Relaxed structures: amorphous B54N46 at 2.927 g/cm³

A learned potential made each cell by melting and quenching, and DFT then relaxed it at 0 K.

A cell of the glass, at a fixed density (B54N46), relaxed in r2SCAN+rVV10:
100
Lattice="8.8651 0 0 0 8.8651 0 0 0 8.8651" pbc="T T T"
N 1.749 7.353 0.018
B 4.22 0.935 0.153
N 3.822 5.82 0.432
N 0.238 3.484 0.453
B 7.48 0.957 0.648
N 4.67 3.45 0.557
N 7.066 2.418 0.668
B 1.212 4.616 0.694
N 1.883 1.753 1.135
B 1.081 0.588 1.259
N 4.957 1.071 1.349
B 5.617 2.443 1.329
B 3.856 4.491 1.261
B 1.527 7.105 1.531
N 0.766 5.758 1.645
B 8.228 3.229 1.701
N 2.406 4.123 1.695
B 4.217 6.473 1.812
B 5.656 8.815 1.901
N 7.555 4.517 2.042
N 7.124 0.439 2.148
B 2.228 2.71 2.117
B 8.242 5.742 2.081
N 5.281 7.472 2.165
N 0.84 8.337 2.239
N 4.705 5.071 2.334
N 2.788 6.676 2.411
B 1.942 5.334 2.584
N 7.637 6.888 2.581
B 6.237 4.412 2.657
B 8.135 8.241 2.651
N 6.019 2.844 2.777
N 8.56 2.363 2.877
B 7.224 1.796 3.052
B 6.293 6.831 3.155
N 2.095 2.359 3.484
B 4.903 2.541 3.654
B 1.011 8.29 3.724
B 0.749 2.181 3.792
B 4.632 5.009 3.849
N 6.127 5.333 3.901
N 4.721 1.137 4.028
B 2.65 6.699 3.961
N 1.704 5.45 4.051
N 4.19 3.594 4.186
N 8.522 8.431 4.22
B 5.933 0.413 4.267
N 7.034 1.345 4.489
N 6.139 7.804 4.463
N 2.068 7.968 4.545
B 2.847 3.086 4.607
N 4.005 6.252 4.682
B 1.857 4.358 4.922
B 7.057 5.049 4.955
B 4.81 7.481 5.035
B 8.255 0.715 5.178
B 3.961 0.887 5.197
B 7.537 7.604 5.195
N 7.388 3.66 5.309
N 0.431 1.867 5.394
B 6.661 2.419 5.402
N 7.829 6.139 5.423
B 8.712 3.266 5.63
N 3.068 1.972 5.689
B 0.269 5.794 5.804
N 4.254 8.516 5.845
B 1.644 7.884 5.947
N 0.749 4.36 6
B 3.856 5.717 6.08
B 1.788 1.555 6.39
N 7.668 8.742 6.352
N 1.022 6.783 6.467
N 6.057 1.896 6.569
B 4.431 4.37 6.779
B 3.355 2.907 6.896
N 2.003 0.08 6.954
B 6.636 0.692 7.061
B 5.077 2.876 7.081
N 3.442 6.622 7.13
B 3.55 8.175 7.1
B 1.716 4.097 7.163
N 1.858 2.652 7.515
B 0.753 6.479 7.939
B 8.058 8.285 7.922
B 4.631 5.822 8.022
N 5.821 6.664 7.971
B 7.075 5.99 8.125
B 5.446 4.069 8.196
N 6.895 4.536 8.201
N 1.609 5.152 8.205
N 8.222 6.809 8.243
B 1.344 8.632 8.275
N 6.717 0.068 8.418
B 4.216 2.431 8.423
B 2.712 6.251 8.412
B 5.551 7.982 8.383
N 4.23 8.539 8.366
B 0.159 0.737 8.747
B 1.053 2.238 8.789
B 7.673 3.545 8.792

A cell of the glass, at a fixed density (B54N46), relaxed in r2SCAN+rVV10:
100
Lattice="8.8651 0 0 0 8.8651 0 0 0 8.8651" pbc="T T T"
N 2.451 1.124 0.169
B 6.579 1.965 0.168
B 3.517 2.179 0.24
N 0.041 1.047 0.313
B 1.189 2.023 0.324
N 6.863 5.52 0.412
B 1.927 6.881 0.432
B 1.551 4.107 0.625
B 5.127 8.19 0.717
N 2.035 5.441 0.837
B 7.506 6.871 0.779
B 7.332 4.234 0.953
B 3.509 5.575 1.056
B 2.663 0.203 1.435
N 1.756 7.864 1.439
N 4.164 0.041 1.453
N 6.281 7.72 1.465
B 8.421 0.682 1.601
N 6.242 1.607 1.603
N 3.767 2.561 1.595
N 1.347 2.992 1.685
N 8.458 6.702 2.007
B 6.965 0.089 2.135
B 4.861 1.2 2.104
N 7.83 3.611 2.184
N 4.114 6.007 2.245
B 5.515 6.574 2.292
B 0.722 7.508 2.329
B 2.528 2.544 2.53
B 6.654 2.779 2.64
B 0.164 2.946 2.618
B 4.315 3.401 2.611
N 5.591 3.737 2.826
N 8.829 1.326 2.938
N 2.345 1.073 2.957
B 7.769 6.202 3.135
N 6.381 5.998 3.179
B 7.526 0.701 3.645
N 4.699 1.179 3.573
N 3.209 3.632 3.561
B 3.444 5.314 3.575
B 3.472 0.523 3.706
B 1.079 0.683 3.708
N 0.988 8.012 3.728
B 5.845 4.775 3.841
N 6.894 2.005 4.13
N 2.167 5.913 4.076
B 2.263 7.358 4.118
B 0.883 5.182 4.325
B 0.531 3.559 4.407
N 8.494 6.07 4.444
N 3.331 8.217 4.467
N 4.543 5.096 4.641
B 5.515 1.588 4.671
B 0.08 7.476 4.828
B 7.668 3.112 4.925
N 6.769 4.323 4.931
B 3.852 3.745 5.014
N 7.814 8.499 4.955
N 0.873 1.064 5.443
B 6.536 7.926 5.414
B 1.042 2.516 5.476
B 7.419 5.572 5.471
N 4.862 2.639 5.624
N 6.356 6.589 5.712
N 5.517 0.02 5.784
B 4.987 5.963 5.839
B 4.045 8.361 5.777
B 8.34 0.613 5.98
B 0.564 4.346 6.014
B 5.987 3.652 6.073
N 0.834 7.391 6.244
B 2.043 5.115 6.279
N 3.033 4.091 6.384
N 3.886 6.905 6.35
N 7.341 2.899 6.454
B 0.961 0.028 6.697
B 2.252 6.694 6.696
N 3.5 0.629 6.757
B 7.287 1.517 6.829
B 4.109 1.927 6.797
N 8.292 5.133 6.832
B 1.674 3.471 6.913
N 5.424 4.719 6.989
B 8.719 6.62 7.262
B 5.592 0.03 7.362
B 7.64 3.854 7.509
B 4.107 4.214 7.572
B 2.42 0.192 7.739
B 4.004 6.957 7.834
N 6.406 1.095 7.888
N 4.117 2.758 7.989
B 8.837 0.011 8.139
N 2.54 7.409 8.076
N 5.109 7.836 8.197
N 1.347 3.307 8.326
B 5.721 5.327 8.37
N 8.314 7.454 8.352
N 4.234 5.458 8.624
N 7.16 3.289 8.749

A cell of the glass, at a fixed density (B54N46), relaxed in r2SCAN+rVV10:
100
Lattice="8.8651 0 0 0 8.8651 0 0 0 8.8651" pbc="T T T"
B 2.707 5.679 0.026
N 0.471 1.19 0.156
N 4.504 0.641 0.271
N 0.726 3.473 0.304
N 4.168 3.116 0.398
B 7.003 4.75 0.356
B 1.619 2.203 0.54
B 8.412 2.296 0.489
B 4.923 4.331 0.54
N 8.001 5.791 0.488
B 0.644 8.558 0.549
N 4.066 5.605 0.647
N 2.137 8.635 1.01
N 1.732 5.654 1.093
B 7.205 0.276 1.359
B 0.916 4.49 1.355
B 5.382 7.536 1.353
N 6.312 4.095 1.582
B 7.841 6.703 1.555
N 8.436 8.097 1.596
B 4.787 0.66 1.925
N 7.639 1.833 1.861
N 2.314 2.21 1.914
B 6.333 2.614 1.875
B 3.708 2.869 1.909
B 4.068 6.486 1.895
B 3.082 7.878 1.871
N 5.979 8.634 2.06
B 2.194 6.362 2.248
B 2.11 0.806 2.272
N 5.058 2.057 2.444
N 7.044 6.295 2.643
N 0.647 4.143 2.724
N 3.481 0.094 2.792
B 6.604 4.912 2.795
N 3.319 3.917 2.879
B 0.041 8.449 2.965
N 0.86 0.748 3.074
B 8.606 1.738 3.205
B 1.967 3.335 3.222
N 4.42 6.051 3.271
N 1.577 6.382 3.511
B 4.017 4.783 3.724
B 0.609 5.258 3.672
B 6.929 7.305 3.702
B 5.326 1.953 4.033
N 8.127 8.006 4.015
N 6.585 4.353 4.062
B 3.657 0.099 4.262
B 4.605 7.032 4.309
N 8.219 2.146 4.542
B 5.547 3.486 4.693
N 5.887 7.46 4.683
N 4.315 1.145 4.846
N 1.771 3.125 4.765
N 8.726 5.324 4.905
B 2.109 6.882 4.903
B 6.768 2.002 4.955
N 3.445 7.664 5.024
B 7.353 5.037 5.067
N 4.347 4.389 5.152
B 0.497 2.666 5.338
B 8.568 7.999 5.361
B 2.628 4.071 5.621
N 2.208 5.599 5.77
N 1.003 7.576 5.771
B 6.218 8.156 5.904
B 5.102 5.364 6.05
B 0.733 5.814 6.025
B 4.743 1.088 6.233
N 6.572 5.357 6.222
N 7.555 8.264 6.35
B 6.178 2.556 6.556
B 3.835 7.714 6.616
N 5.138 8.592 6.802
N 0.282 2.691 6.873
N 4.293 6.149 6.982
B 1.367 8.406 7.039
N 4.692 2.219 7.141
N 2.585 3.918 7.166
B 6.663 4.26 7.194
B 2.87 5.496 7.215
N 0.391 5.301 7.346
B 1.057 1.337 7.505
B 7.701 2.915 7.48
N 2.804 8.263 7.476
B 0.949 3.91 7.631
B 7.899 8.444 7.71
B 3.385 2.847 7.825
N 2.441 1.746 8.195
N 0.276 7.753 8.163
N 5.844 4.788 8.334
B 5.027 6.105 8.325
B 8.844 6.246 8.265
B 5.544 8.614 8.327
B 6.791 1.845 8.358
B 3.049 0.361 8.603
N 6.981 0.365 8.601
B 5.055 2.003 8.676
N 5.679 7.26 8.863
